Relaxed structures from a DFT study of an extra C atom in amorphous Ta36Si14N50

They can include metastable forms, forms that only their symmetry keeps from distorting, and reference structures, such as a clean host or a free molecule. Many lattices were held, and may come from another functional. Learned potentials proposed many of the starting structures, and made any amorphous part.

A cell of the glass with one added C atom (1 C, 56 N, 16 Si and 40 Ta atoms), relaxed in r2SCAN:
113
Lattice="10.9999 0.1486 -0.1137 0.1466 11.0751 -0.1838 -0.1111 -0.1854 11.3589" pbc="T T T"
N 8.388 6.045 -0.146
N 5.093 2.1 -0.001
Si 10.196 2.583 0.086
N 9.61 9.795 0.148
N 7.579 0.763 0.33
N 0.886 2.654 0.41
Si 2.138 3.874 0.375
N 4.579 5.206 0.442
N 1.478 5.461 0.395
Ta 8.695 7.964 0.526
Ta 0.514 8.896 0.536
Ta 5.78 9.065 0.629
N 2.817 0.567 0.964
Si 6.22 1.417 1.098
Ta 8.209 4.253 1.072
Ta 3.411 6.892 1.114
Ta 9.485 0.381 1.535
N 3.995 8.771 1.482
N 9.364 2.51 1.589
N 3.025 3.504 1.911
N 6.789 5.499 1.855
N 1.565 7.781 1.853
N 7.346 8.969 1.885
N 5.432 0.055 1.963
N 9.654 4.978 2.041
Ta 5.039 4.269 2.13
Ta 0.209 6.121 2.103
N 6.636 2.784 2.156
N 9.664 7.676 2.348
Ta 1.644 2.053 2.439
Ta 3.699 10.465 2.401
Ta 7.523 7.101 2.795
N 8.018 0.457 2.944
Si 0.53 10.539 2.885
Ta 10.306 3.438 3.246
N 1.882 0.29 3.44
Si 4.697 6.783 3.415
Ta 6.633 10.178 3.403
Si 7.312 1.976 3.616
Ta 2.166 7.219 3.83
N 5.944 8.099 3.937
Ta 2.604 4.291 3.951
C 4.968 4.999 4.121
N 2.924 9.145 4.07
N 4.737 10.744 4.219
N 1.09 2.77 4.299
N 11.081 9.901 4.302
N 8.843 2.414 4.448
Ta 10.023 7.981 4.394
Ta 9.247 0.059 4.517
N 3.822 2.377 4.628
Si 0.238 5.545 4.58
N 8.327 9.501 4.575
N 8.237 6.681 4.676
Ta 2.843 0.612 5.321
Ta 5.594 1.296 5.336
Si 6.003 3.965 5.409
Ta 4.429 8.915 5.475
Ta 4.077 6.004 5.802
Ta 7.343 8.103 5.829
Ta 1.479 9.098 5.755
N 2.738 7.523 6.083
Si 8.752 2.377 6.244
Ta 9.216 5.673 6.238
Ta 0.819 3.513 6.271
N 2.57 4.687 6.305
N 6.077 10.263 6.26
N 9.73 0.858 6.433
N 7.27 4.57 6.444
N 5.514 7.305 6.54
Ta 3.827 3.125 6.579
N 3.224 10.278 6.639
N 2.061 1.881 6.695
N 9.798 3.715 6.678
Ta 1.269 6.307 7.01
Ta 7.8 11.043 6.983
Ta 9.838 8.448 7.333
N 8.035 7.07 7.465
N 0.562 9.575 7.492
N 10.47 6.584 7.734
Si 10.558 0.143 7.825
Ta 6.581 2.665 7.786
Ta 6.305 5.826 7.804
Ta 4.78 0.33 7.865
N 9.312 10.377 8.248
N 4.479 2.427 8.388
N 0.828 3.568 8.452
Ta 2.246 9.85 8.724
N 6.725 0.637 8.754
Ta 2.224 2.178 8.797
Ta 9.976 3.919 8.754
N 0.713 0.764 8.91
N 1.836 6.293 9.032
N 3.633 8.364 8.981
Si 5.084 9.288 9.149
N 4.792 5.709 9.305
Ta 8.978 6.412 9.271
N 3.081 0.462 9.61
Si 7.478 3.996 9.678
Si 3.407 6.804 9.719
Si 7.063 8.252 9.773
Ta 4.83 3.67 10.086
Ta 8.433 10.68 10.129
Si 0.625 5.872 10.246
N 2.86 3.354 10.296
N 1.36 9.333 10.348
N 9.084 3.465 10.55
N 5.04 10.187 10.651
N 10.527 7.233 10.788
N 10.015 0.786 10.872
Ta 1.068 0.31 11.046
Si 3.967 0.529 11.11
Ta 6.203 6.054 11.092

A cell of the glass after its guest was taken out (56 N, 16 Si and 40 Ta atoms), relaxed in r2SCAN:
112
Lattice="10.9999 0.1486 -0.1137 0.1466 11.0751 -0.1838 -0.1111 -0.1854 11.3589" pbc="T T T"
N 5.087 2.056 -0.085
N 8.372 6.067 -0.111
Si 10.197 2.59 0.063
N 9.579 9.786 0.155
N 7.532 0.754 0.337
N 0.887 2.677 0.359
Si 2.177 3.888 0.385
N 1.514 5.479 0.448
Ta 0.503 8.918 0.492
N 4.606 5.164 0.557
Ta 8.672 7.963 0.593
Ta 5.754 9.086 0.63
N 2.793 0.573 0.915
Ta 8.193 4.223 1.037
Si 6.174 1.457 1.096
Ta 3.397 6.884 1.153
Ta 9.488 0.367 1.531
N 3.983 8.79 1.51
N 9.339 2.493 1.554
N 1.518 7.819 1.834
N 2.997 3.505 1.938
N 6.835 5.472 1.884
N 7.312 8.961 1.894
N 5.41 0.082 1.969
N 9.687 4.943 1.982
N 6.608 2.813 2.146
Ta 0.195 6.113 2.116
Ta 1.651 2.008 2.351
Ta 5.015 4.53 2.391
N 9.589 7.635 2.393
Ta 3.7 10.494 2.386
N 8.031 0.464 2.942
Ta 7.407 7.093 2.856
Si 0.512 10.521 2.916
Ta 10.287 3.421 3.187
N 1.869 0.283 3.427
Si 4.657 6.91 3.396
Ta 6.616 10.197 3.395
Si 7.297 1.995 3.591
Ta 2.314 4.463 3.767
Ta 2.114 7.289 3.807
N 5.904 8.226 3.961
N 1.109 2.738 4.166
N 2.872 9.2 4.189
N 4.753 10.695 4.247
N 11.082 9.896 4.341
N 8.838 2.431 4.447
Ta 9.964 8.015 4.414
Ta 9.228 0.054 4.529
Si 0.155 5.594 4.621
N 8.307 9.498 4.593
N 3.929 2.174 4.662
N 8.182 6.685 4.714
Ta 2.88 0.456 5.311
Ta 5.646 1.212 5.369
Si 6.085 3.99 5.392
Ta 4.442 8.833 5.517
Ta 4.117 5.911 5.586
Ta 1.468 9.052 5.834
Ta 7.352 8.124 5.891
N 2.563 4.59 5.975
Ta 0.816 3.435 6.066
N 2.716 7.401 6.145
Ta 9.203 5.635 6.236
Si 8.765 2.367 6.253
N 6.093 10.161 6.322
N 9.714 0.842 6.425
Ta 3.859 3.06 6.455
N 5.512 7.2 6.498
N 7.301 4.532 6.554
N 2.086 1.859 6.685
N 9.855 3.684 6.704
N 3.243 10.209 6.697
Ta 7.82 11.006 6.995
Ta 1.408 6.035 7.197
Ta 9.935 8.393 7.375
N 8.068 7.041 7.492
N 0.647 9.685 7.587
N 10.489 6.404 7.715
Ta 6.603 2.656 7.755
Ta 6.293 5.827 7.831
Si 10.539 0.216 7.859
Ta 4.77 0.317 7.881
N 1.13 4.009 8.168
N 9.338 10.339 8.248
N 4.492 2.446 8.332
Ta 10.219 3.999 8.723
Ta 2.425 9.75 8.712
N 6.751 0.602 8.785
Ta 2.047 2.299 8.773
N 0.337 1.267 8.914
N 3.712 8.271 9.008
N 1.856 6.355 9.171
Si 5.125 9.27 9.157
Ta 8.976 6.405 9.315
N 4.826 5.666 9.369
N 2.953 0.499 9.535
Si 7.623 3.99 9.619
Si 3.466 6.759 9.803
Si 7.071 8.235 9.796
Ta 4.854 3.615 10.092
Ta 8.404 10.728 10.116
N 2.872 3.357 10.284
Si 0.632 5.874 10.328
N 1.382 9.39 10.344
N 9.194 3.517 10.513
N 4.947 10.177 10.633
N 10.515 7.25 10.806
N 9.982 0.778 10.884
Ta 1.044 0.376 10.96
Si 3.911 0.543 11.036
Ta 6.192 6.028 11.135

A cell of the glass after its guest was taken out (56 N, 16 Si and 40 Ta atoms), relaxed in r2SCAN:
112
Lattice="10.9999 0.1486 -0.1137 0.1466 11.0751 -0.1838 -0.1111 -0.1854 11.3589" pbc="T T T"
N 8.372 6.04 -0.078
Si 10.155 2.537 0.059
N 5.027 2.138 0.155
N 9.564 9.688 0.236
N 7.563 0.638 0.299
N 0.852 2.613 0.333
Si 2.105 3.823 0.304
N 4.552 5.16 0.295
N 1.482 5.415 0.341
Ta 0.508 8.826 0.539
Ta 5.821 9.102 0.663
Ta 8.661 7.859 0.783
N 2.78 0.527 0.983
Si 6.246 1.317 1.09
Ta 8.216 4.259 1.104
Ta 3.486 6.892 1.067
Ta 9.509 0.34 1.543
N 4.064 8.741 1.508
N 9.359 2.487 1.581
Ta 5.008 3.932 1.709
N 1.694 7.742 1.78
N 5.615 11.077 1.821
N 2.928 3.454 1.854
N 6.631 5.319 1.876
N 9.728 4.957 2.013
N 7.293 8.879 2.048
N 6.722 2.695 2.078
Ta 0.293 6.104 2.062
N 9.942 7.735 2.337
Ta 1.606 1.983 2.401
Ta 3.701 10.439 2.428
Si 0.559 10.477 2.87
N 8.079 0.443 2.964
Ta 6.936 7.013 2.986
Ta 10.307 3.412 3.215
Si 4.476 5.954 3.337
N 1.891 0.253 3.444
Ta 6.651 10.28 3.516
Si 7.34 1.978 3.589
Ta 2.215 7.204 3.804
Ta 2.559 4.242 3.906
N 2.984 9.082 4.032
N 5.994 8.447 4.2
N 4.673 10.854 4.232
N 1.071 2.695 4.292
N 8.864 2.423 4.442
Ta 10.015 8.014 4.358
N 0.14 9.718 4.407
Ta 9.329 0.088 4.53
N 3.824 2.475 4.577
Si 0.255 5.568 4.581
N 8.163 6.743 4.601
N 8.429 9.585 4.723
Ta 2.828 0.673 5.316
Ta 5.588 1.379 5.31
Si 6.085 4.15 5.419
Ta 4.458 8.942 5.467
Ta 4.117 6.021 5.759
Ta 1.513 9.137 5.798
Ta 7.372 8.171 5.882
N 2.763 7.551 6.028
Si 8.777 2.418 6.244
Ta 0.837 3.557 6.203
Ta 9.213 5.715 6.233
N 2.599 4.737 6.279
N 6.062 10.332 6.26
N 9.732 0.894 6.445
Ta 3.903 3.205 6.508
N 7.358 4.57 6.551
N 5.513 7.349 6.574
N 2.142 1.987 6.745
N 9.845 3.745 6.674
N 3.192 10.341 6.652
Ta 1.343 6.333 7.046
Ta 7.658 -0.006 7.174
Ta 9.854 8.464 7.34
N 8.064 7.052 7.489
N 0.583 9.682 7.508
Ta 6.59 2.726 7.733
N 10.485 6.584 7.697
Ta 6.299 5.877 7.801
Si 10.527 0.206 7.858
Ta 4.764 0.381 7.856
N 4.486 2.434 8.327
N 9.303 10.396 8.26
N 0.893 3.789 8.39
N 6.69 0.679 8.698
Ta 2.308 9.821 8.724
Ta 2.059 2.23 8.785
Ta 10.026 3.934 8.756
N 0.482 1.015 8.981
N 1.844 6.35 9.046
N 3.661 8.387 9.013
Si 5.109 9.354 9.183
N 4.776 5.755 9.252
Ta 8.995 6.424 9.319
N 2.985 0.501 9.619
Si 7.511 4.016 9.656
Si 3.416 6.83 9.734
Si 7.048 8.225 9.837
Ta 4.847 3.759 9.927
Si 0.625 5.858 10.227
Ta 8.467 10.528 10.158
N 2.886 3.306 10.253
N 1.309 9.316 10.327
N 9.075 3.446 10.539
N 5.004 10.246 10.686
N 10.521 7.193 10.809
N 9.984 0.71 10.911
Ta 1.034 0.281 11.039
Si 3.901 0.567 11.122
Ta 6.208 6.026 11.104

A cell of the glass after its guest was taken out (56 N, 16 Si and 40 Ta atoms), relaxed in r2SCAN:
112
Lattice="10.9999 0.1486 -0.1137 0.1466 11.0751 -0.1838 -0.1111 -0.1854 11.3589" pbc="T T T"
N 8.374 6.04 -0.076
N 5.021 2.133 0.14
Si 10.15 2.537 0.065
N 9.564 9.687 0.23
N 7.554 0.632 0.299
N 0.847 2.621 0.333
Si 2.107 3.826 0.311
N 4.551 5.157 0.294
N 1.489 5.421 0.351
Ta 0.511 8.829 0.53
Ta 5.816 9.109 0.656
Ta 8.659 7.862 0.781
N 2.77 0.529 0.97
Si 6.235 1.316 1.083
Ta 8.215 4.257 1.103
Ta 3.484 6.888 1.071
Ta 9.507 0.333 1.542
N 4.063 8.74 1.508
N 9.355 2.484 1.585
Ta 5.013 3.941 1.715
N 1.689 7.748 1.784
N 5.608 11.076 1.816
N 2.93 3.452 1.859
N 6.634 5.32 1.878
N 9.728 4.955 2.014
N 7.287 8.878 2.042
N 6.715 2.691 2.074
Ta 0.289 6.107 2.068
N 9.933 7.734 2.339
Ta 1.607 1.978 2.393
Ta 3.698 10.439 2.423
Si 0.557 10.471 2.869
N 8.077 0.441 2.964
Ta 6.937 7.016 2.99
Ta 10.307 3.411 3.213
Si 4.474 5.957 3.34
N 1.89 0.249 3.439
Ta 6.648 10.276 3.513
Si 7.339 1.975 3.585
Ta 2.215 7.21 3.803
Ta 2.545 4.253 3.903
N 2.979 9.087 4.047
N 5.993 8.445 4.201
N 4.675 10.849 4.229
N 1.078 2.683 4.279
N 8.861 2.427 4.44
Ta 10.014 8.012 4.363
N 0.14 9.71 4.404
Ta 9.327 0.084 4.529
N 3.821 2.463 4.591
Si 0.255 5.567 4.582
N 8.164 6.742 4.606
N 8.425 9.582 4.717
Ta 2.831 0.66 5.317
Ta 5.588 1.375 5.31
Si 6.082 4.143 5.427
Ta 4.459 8.935 5.473
Ta 4.115 6.021 5.762
Ta 1.511 9.144 5.808
Ta 7.378 8.171 5.886
N 2.748 7.545 6.047
Si 8.775 2.418 6.241
Ta 0.838 3.547 6.177
Ta 9.221 5.711 6.234
N 2.6 4.726 6.257
N 6.067 10.324 6.259
N 9.722 0.892 6.437
Ta 3.905 3.195 6.516
N 7.365 4.571 6.546
N 5.519 7.342 6.575
N 9.853 3.736 6.679
N 3.204 10.331 6.656
N 2.139 1.977 6.762
Ta 1.356 6.301 7.075
Ta 7.663 -0.011 7.171
Ta 9.877 8.468 7.346
N 8.075 7.053 7.492
N 0.607 9.733 7.526
Ta 6.6 2.715 7.734
N 10.487 6.575 7.705
Ta 6.306 5.869 7.801
Si 10.518 0.24 7.867
Ta 4.767 0.378 7.851
N 4.506 2.427 8.331
N 0.93 3.872 8.348
N 9.31 10.396 8.26
N 6.699 0.669 8.702
Ta 2.347 9.794 8.718
Ta 2.012 2.261 8.794
Ta 10.069 3.906 8.752
N 0.355 1.168 8.989
N 3.686 8.359 9.011
N 1.851 6.357 9.069
Si 5.12 9.347 9.178
N 4.783 5.736 9.25
Ta 8.999 6.419 9.321
N 2.939 0.502 9.598
Si 7.538 4.01 9.646
Si 3.432 6.814 9.743
Si 7.054 8.223 9.838
Ta 4.856 3.741 9.937
Si 0.628 5.857 10.239
Ta 8.461 10.532 10.153
N 2.884 3.3 10.258
N 1.319 9.324 10.324
N 9.082 3.446 10.543
N 4.983 10.249 10.673
N 10.522 7.197 10.805
N 9.975 0.709 10.921
Ta 1.022 0.296 11.02
Si 3.882 0.572 11.102
Ta 6.21 6.018 11.101

A cell of the glass after its guest was taken out (56 N, 16 Si and 40 Ta atoms), relaxed in r2SCAN:
112
Lattice="10.9999 0.1486 -0.1137 0.1466 11.0751 -0.1838 -0.1111 -0.1854 11.3589" pbc="T T T"
N 8.371 6.04 -0.08
Si 10.169 2.539 0.048
N 5.036 2.146 0.173
N 7.586 0.663 0.29
N 0.866 2.605 0.341
Si 2.103 3.826 0.3
N 4.557 5.166 0.296
N 1.471 5.413 0.336
N 9.57 9.697 0.252
Ta 0.505 8.821 0.566
Ta 5.828 9.094 0.672
Ta 8.662 7.86 0.776
N 2.799 0.53 1.008
Si 6.266 1.323 1.094
Ta 8.219 4.261 1.103
Ta 3.492 6.897 1.065
Ta 9.521 0.359 1.546
N 4.069 8.739 1.514
N 9.376 2.496 1.572
Ta 5.011 3.928 1.705
N 1.701 7.734 1.785
N 5.63 11.076 1.82
N 2.929 3.464 1.851
N 6.632 5.319 1.868
N 9.718 4.967 2.025
N 6.737 2.701 2.082
Ta 0.294 6.095 2.055
N 7.301 8.875 2.053
N 9.955 7.743 2.33
Ta 1.608 1.993 2.416
Ta 3.707 10.437 2.438
Si 0.563 10.486 2.876
N 8.085 0.445 2.961
Ta 6.934 7.013 2.986
Ta 10.307 3.416 3.222
Si 4.479 5.945 3.343
N 1.895 0.255 3.452
Ta 6.656 10.285 3.515
Si 7.344 1.981 3.592
Ta 2.218 7.195 3.802
Ta 2.554 4.244 3.902
N 2.988 9.074 4.019
N 5.99 8.451 4.192
N 4.677 10.854 4.232
N 1.059 2.707 4.312
Ta 10.01 8.019 4.344
N 8.865 2.422 4.446
N 0.137 9.727 4.415
Ta 9.331 0.095 4.533
N 3.823 2.477 4.558
Si 0.247 5.569 4.584
N 8.157 6.75 4.597
N 8.434 9.586 4.724
Ta 2.825 0.695 5.313
Ta 5.585 1.386 5.3
Si 6.077 4.15 5.401
Ta 4.455 8.948 5.464
Ta 4.105 6.024 5.765
Ta 1.52 9.133 5.785
Ta 7.359 8.181 5.88
N 2.769 7.558 6.012
Si 8.771 2.422 6.249
Ta 0.829 3.555 6.239
Ta 9.194 5.721 6.229
N 2.587 4.746 6.314
N 6.067 10.329 6.256
N 9.744 0.906 6.455
Ta 3.898 3.222 6.493
N 7.34 4.573 6.543
N 5.503 7.349 6.566
N 3.186 10.351 6.641
N 2.14 1.998 6.716
N 9.827 3.762 6.664
Ta 1.326 6.361 7.017
Ta 7.657 -0.003 7.177
Ta 9.812 8.46 7.349
N 8.042 7.053 7.485
N 0.541 9.619 7.474
Ta 6.569 2.737 7.733
N 10.473 6.587 7.686
Si 10.54 0.172 7.842
Ta 4.766 0.372 7.85
Ta 6.29 5.879 7.8
N 4.452 2.432 8.321
N 9.301 10.41 8.268
N 0.836 3.622 8.447
N 6.677 0.697 8.681
Ta 2.221 9.869 8.735
Ta 2.174 2.182 8.775
Ta 9.976 3.958 8.755
N 0.681 0.796 8.938
N 1.829 6.338 9.024
N 3.63 8.425 9.003
Si 5.088 9.356 9.188
N 4.762 5.78 9.251
Ta 8.986 6.437 9.321
N 3.037 0.502 9.665
Si 7.479 4.022 9.662
Si 3.393 6.861 9.715
Si 7.048 8.236 9.839
Ta 4.835 3.787 9.913
N 2.884 3.331 10.246
Si 0.617 5.857 10.22
Ta 8.482 10.52 10.17
N 1.292 9.304 10.341
N 9.07 3.444 10.533
N 5.03 10.24 10.7
N 10.519 7.188 10.821
N 10.013 0.714 10.892
Ta 1.062 0.264 11.066
Ta 6.206 6.036 11.102
Si 3.932 0.559 11.156
